Relaxed surfaces of SrTiPd2Sb2 (I-42d)

Miller indices refer to the conventional cell with roughly a = 6.5 Å, c = 13.0 Å. A slab's termination, or an adsorbate's site, needn't be the most stable one. Unless it was free, the lattice is the bulk crystal's, which may come from another functional.

A (001) slab (8 Pd, 8 Sb, 4 Sr and 4 Ti atoms), relaxed in r2SCAN:
24
Lattice="6.5068 0 0 0 6.5068 0 0 0 28.4352" pbc="T T F"
Sr 6.409 0.231 8.856
Sb 3.174 0.189 9.161
Sb 6.204 3.476 9.159
Ti 3.696 2.798 9.851
Pd 2.007 4.429 10.02
Pd 4.534 5.122 11.035
Pd 1.88 1.404 11.2
Sb 6.418 0.004 12.534
Sr 6.449 3.257 12.467
Ti 3.223 0.006 12.709
Sb 3.218 3.262 12.67
Pd 4.817 1.378 14.228
Pd 1.564 5.129 14.208
Ti 6.476 6.501 15.726
Sb 6.472 3.244 15.765
Sb 3.164 6.503 15.901
Sr 3.195 3.249 15.968
Pd 5.133 5.103 17.235
Pd 1.281 1.385 17.4
Pd 5.26 2.078 18.415
Ti 0.442 3.709 18.585
Sb 2.95 3.031 19.276
Sb 6.428 6.318 19.274
Sr 3.156 6.275 19.579

A (001) slab (8 Pd, 8 Sb, 4 Sr and 4 Ti atoms), relaxed in r2SCAN with the first 12 atoms held:
24
Lattice="6.5068 0 0 0 6.5068 0 0 0 26.822" pbc="T T F"
Pd 1.926 1.627 10.959
Pd 4.58 4.88 10.959
Sb 0 0 12.572
Ti 3.253 0 12.588
Sr 0 3.253 12.588
Sb 3.253 3.253 12.604
Pd 4.88 1.327 14.218
Pd 1.627 5.18 14.218
Ti 0 0 15.847
Sb 0 3.253 15.831
Sr 3.253 3.253 15.847
Sb 3.253 0 15.863
Pd 4.505 2.046 8.008
Pd 2.002 4.46 8.008
Sr 0 0 9.084
Sb 3.253 0 9.209
Sb 0 3.253 9.279
Ti 3.253 3.253 9.581
Pd 1.398 1.54 17.386
Pd 5.108 4.967 17.386
Ti 0 3.253 18.745
Sb 0 0 19.091
Sb 3.253 3.253 19.093
Sr 3.253 0 19.489

A (100) slab (32 Pd, 32 Sb, 16 Sr and 16 Ti atoms), relaxed in r2SCAN with the first 40 atoms held:
96
Lattice="13.0352 0 0 0 13.0136 0 0 0 28.4136" pbc="T T F"
Ti 3.259 0 12.58
Sb 6.534 0 12.58
Sr 9.776 0 12.58
Sb 13.019 0 12.58
Ti 0 3.253 12.58
Sb 3.275 3.253 12.58
Sr 6.518 3.253 12.58
Sb 9.76 3.253 12.58
Ti 3.259 6.507 12.58
Sb 6.534 6.507 12.58
Sr 9.776 6.507 12.58
Sb 13.019 6.507 12.58
Ti 0 9.76 12.58
Sb 3.275 9.76 12.58
Sr 6.518 9.76 12.58
Sb 9.76 9.76 12.58
Pd 1.629 1.627 13.907
Pd 1.629 8.134 13.907
Pd 11.406 4.58 14.207
Pd 4.888 5.18 14.207
Pd 11.406 11.087 14.207
Pd 4.888 11.687 14.207
Pd 8.147 1.627 14.507
Pd 8.147 8.134 14.507
Sr 0 0 15.834
Sb 3.243 0 15.834
Ti 6.518 0 15.834
Sb 9.793 0 15.834
Sb 0.016 3.253 15.834
Sr 3.259 3.253 15.834
Sb 6.501 3.253 15.834
Ti 9.776 3.253 15.834
Sr 0 6.507 15.834
Sb 3.243 6.507 15.834
Ti 6.518 6.507 15.834
Sb 9.793 6.507 15.834
Sb 0.016 9.76 15.834
Sr 3.259 9.76 15.834
Sb 6.501 9.76 15.834
Ti 9.776 9.76 15.834
Pd 7.773 1.041 8.064
Pd 8.521 8.72 8.064
Sr 0.098 0.11 9.033
Sr 3.219 3.122 8.953
Sr 0.039 6.638 8.953
Sr 3.161 9.65 9.033
Sb 6.49 9.969 9.178
Sb 9.804 12.805 9.178
Sb 6.447 2.966 9.277
Sb 9.847 6.795 9.277
Sb 0.1 3.374 9.481
Sb 3.159 6.386 9.481
Sb 12.903 9.929 9.462
Sb 3.391 12.845 9.462
Ti 10.019 9.947 9.646
Ti 6.275 12.827 9.646
Pd 10.701 4.295 9.783
Pd 5.593 5.465 9.783
Ti 9.155 2.5 9.856
Ti 7.139 7.261 9.856
Pd 8.147 4.88 10.686
Pd 8.147 11.387 10.829
Pd 11.524 1.821 11.029
Pd 4.77 7.94 11.029
Pd 4.768 1.423 11.1
Pd 11.526 8.338 11.1
Pd 1.629 11.387 11.234
Pd 1.629 4.88 11.266
Pd 8.147 11.387 17.147
Pd 8.147 4.88 17.18
Pd 11.286 1.831 17.314
Pd 5.008 7.929 17.314
Pd 5.006 1.433 17.385
Pd 11.288 8.327 17.385
Pd 1.629 4.88 17.584
Pd 1.629 11.387 17.727
Ti 2.638 0.754 18.558
Ti 0.621 9.006 18.558
Pd 12.111 10.802 18.63
Pd 4.183 11.972 18.63
Ti 12.793 3.44 18.768
Ti 3.501 6.321 18.768
Sb 9.677 9.881 18.932
Sb 6.617 12.893 18.932
Sb 9.909 3.422 18.951
Sb 6.385 6.338 18.951
Sb 12.965 0.288 19.136
Sb 3.329 9.473 19.136
Sb 3.286 3.462 19.236
Sb 13.008 6.298 19.236
Sr 6.616 3.144 19.381
Sr 9.678 6.617 19.381
Sr 9.737 0.131 19.461
Sr 6.557 9.629 19.461
Pd 1.255 2.213 20.349
Pd 2.004 7.547 20.349

A (101) slab (16 Pd, 16 Sb, 8 Sr and 8 Ti atoms), relaxed in r2SCAN:
48
Lattice="6.5068 0 0 0 14.569 0 0 0 27.0436" pbc="T T F"
Sr 0.212 10.046 8.068
Sr 3.296 3.003 8.153
Sb 3.448 9.719 8.466
Sb 0.062 3.177 8.558
Pd 1.347 0.911 9.504
Pd 4.974 7.661 9.457
Sb 0.188 13.099 9.666
Sb 3.296 5.713 9.837
Pd 4.415 11.822 9.833
Ti 0.022 5.588 10.091
Pd 1.942 10.716 10.551
Ti 2.762 13.322 10.562
Pd 5.011 3.53 10.727
Ti 3.286 8.61 11.248
Sb 0.113 8.703 11.169
Sb 3.229 1.485 11.284
Ti 6.473 1.529 11.431
Pd 1.678 6.629 11.828
Pd 5.01 14.034 11.824
Sr 0.018 11.612 12.723
Sb 6.477 4.378 12.833
Sb 3.244 11.695 12.836
Sr 3.219 4.335 12.89
Pd 4.558 9.453 13.406
Pd 1.304 2.22 13.638
Sb 3.224 7.294 14.211
Sr 6.472 7.337 14.154
Sb 6.498 14.547 14.208
Sr 3.271 0.06 14.321
Pd 4.932 5.043 15.216
Pd 1.756 12.207 15.22
Ti 3.219 10.144 15.613
Ti 0.032 3.062 15.796
Sb 6.483 10.187 15.76
Sb 3.367 2.969 15.875
Pd 1.758 8.143 16.316
Pd 5.195 0.957 16.492
Ti 6.015 12.919 16.482
Ti 3.275 6.084 16.953
Sb 0.042 5.96 17.206
Pd 1.161 14.42 17.211
Sb 3.442 13.143 17.377
Pd 4.601 10.762 17.539
Pd 1.721 4.011 17.586
Sb 3.315 8.496 18.486
Sb 0.195 1.954 18.578
Sr 0.043 8.67 18.891
Sr 3.465 1.627 18.975

A (105) slab (40 Pd, 40 Sb, 20 Sr and 20 Ti atoms), relaxed in r2SCAN with the first 46 atoms held:
120
Lattice="13.0136 0 0 -3.2534 17.5241 0 0 0 27.5001" pbc="T T F"
Ti 0 9.08 11.633
Sb 3.253 9.086 11.648
Ti 6.507 9.08 11.633
Sb 9.76 9.086 11.648
Pd 1.627 3.666 12.046
Pd 8.134 3.666 12.046
Sr 3.253 16.332 12.238
Sr 9.76 16.332 12.238
Sb 0 16.338 12.253
Sb 6.507 16.338 12.253
Pd -1.327 11.196 12.54
Pd 5.18 11.196 12.54
Sb 0 6.054 12.828
Sr 3.253 6.06 12.843
Sb 6.507 6.054 12.828
Sr 9.76 6.06 12.843
Pd 4.88 1.202 13.034
Pd 11.387 1.202 13.034
Ti 0 13.312 13.448
Sb 3.253 13.306 13.433
Ti 6.507 13.312 13.448
Sb 9.76 13.306 13.433
Pd 1.327 8.176 13.75
Pd 7.834 8.176 13.75
Ti 0 3.04 14.053
Sb 3.253 3.046 14.068
Ti 6.507 3.04 14.053
Sb 9.76 3.046 14.068
Pd -1.627 15.15 14.467
Pd 4.88 15.15 14.467
Sb 0 10.298 14.673
Sr 3.253 10.292 14.658
Sb 6.507 10.298 14.673
Sr 9.76 10.292 14.658
Pd 5.18 5.156 14.96
Pd 11.687 5.156 14.96
Sb 0 0.014 15.248
Sb 6.507 0.014 15.248
Sr 3.253 0.02 15.263
Sr 9.76 0.02 15.263
Pd 1.627 12.686 15.454
Pd 8.134 12.686 15.454
Ti 0 7.272 15.868
Sb 3.253 7.266 15.853
Ti 6.507 7.272 15.868
Sb 9.76 7.266 15.853
Sr 6.496 0.549 7.749
Sr -0.038 0.595 7.804
Sb 3.229 0.497 7.872
Sb 9.747 0.538 7.939
Pd 8.135 7.021 8.306
Sb -0.052 8.007 8.442
Sb 5.732 8.255 8.431
Ti 10.173 8.004 8.963
Ti 3.09 7.591 9.133
Pd 4.424 2.545 9.208
Pd 10.813 2.715 9.218
Sb 3.173 15.147 9.159
Sb 9.67 15.145 9.153
Ti 7.098 15.838 9.448
Sr 0.073 4.888 9.468
Ti 0.598 15.867 9.453
Sr 6.507 4.877 9.559
Sb 9.765 5.182 9.575
Pd 7.968 9.467 9.622
Sb 3.233 4.895 9.822
Pd 1.506 9.655 9.751
Sr 3.427 11.94 9.805
Sr 9.873 11.939 9.874
Pd -1.055 14.363 10.217
Pd -1.373 17.511 10.222
Pd 5.119 17.457 10.216
Pd 5.445 14.344 10.261
Sb 6.648 11.9 10.421
Sb 0.133 11.955 10.447
Pd 5.014 7.19 10.828
Pd 11.589 7.211 10.78
Sb 6.506 1.854 10.949
Sb -0.049 1.894 10.952
Ti 9.757 1.824 11.145
Ti 3.245 1.87 11.168
Pd 1.427 14.084 11.475
Pd 7.929 14.064 11.479
Pd 1.428 2.264 16.026
Pd 7.928 2.291 16.02
Ti 3.243 14.482 16.334
Ti 9.759 14.53 16.354
Sb -0.052 14.455 16.546
Sb 6.509 14.5 16.553
Pd -1.424 9.139 16.719
Pd 5.014 9.163 16.673
Sb 0.135 4.394 17.05
Sb 6.646 4.455 17.082
Pd 5.447 2.008 17.236
Pd 11.957 1.991 17.29
Pd 1.874 16.36 17.277
Pd 8.376 16.426 17.286
Sr 9.872 4.418 17.624
Sr 3.426 4.405 17.695
Pd 1.506 6.693 17.748
Sb 3.235 11.458 17.679
Pd 7.967 6.887 17.879
Sb 9.767 11.166 17.928
Sr 6.509 11.476 17.942
Ti 7.085 0.501 18.046
Sr 0.074 11.461 18.03
Ti 0.612 0.498 18.052
Sb 3.188 1.19 18.348
Sb 9.656 1.219 18.341
Pd -2.203 13.633 18.279
Pd 4.427 13.808 18.292
Ti 3.089 8.76 18.367
Ti 10.173 8.348 18.538
Sb 5.731 8.098 19.069
Sb -0.05 8.343 19.057
Pd 8.135 9.33 19.196
Sb 9.747 15.806 19.565
Sb 3.228 15.861 19.62
Sr -0.037 15.739 19.7
Sr 6.494 15.818 19.746
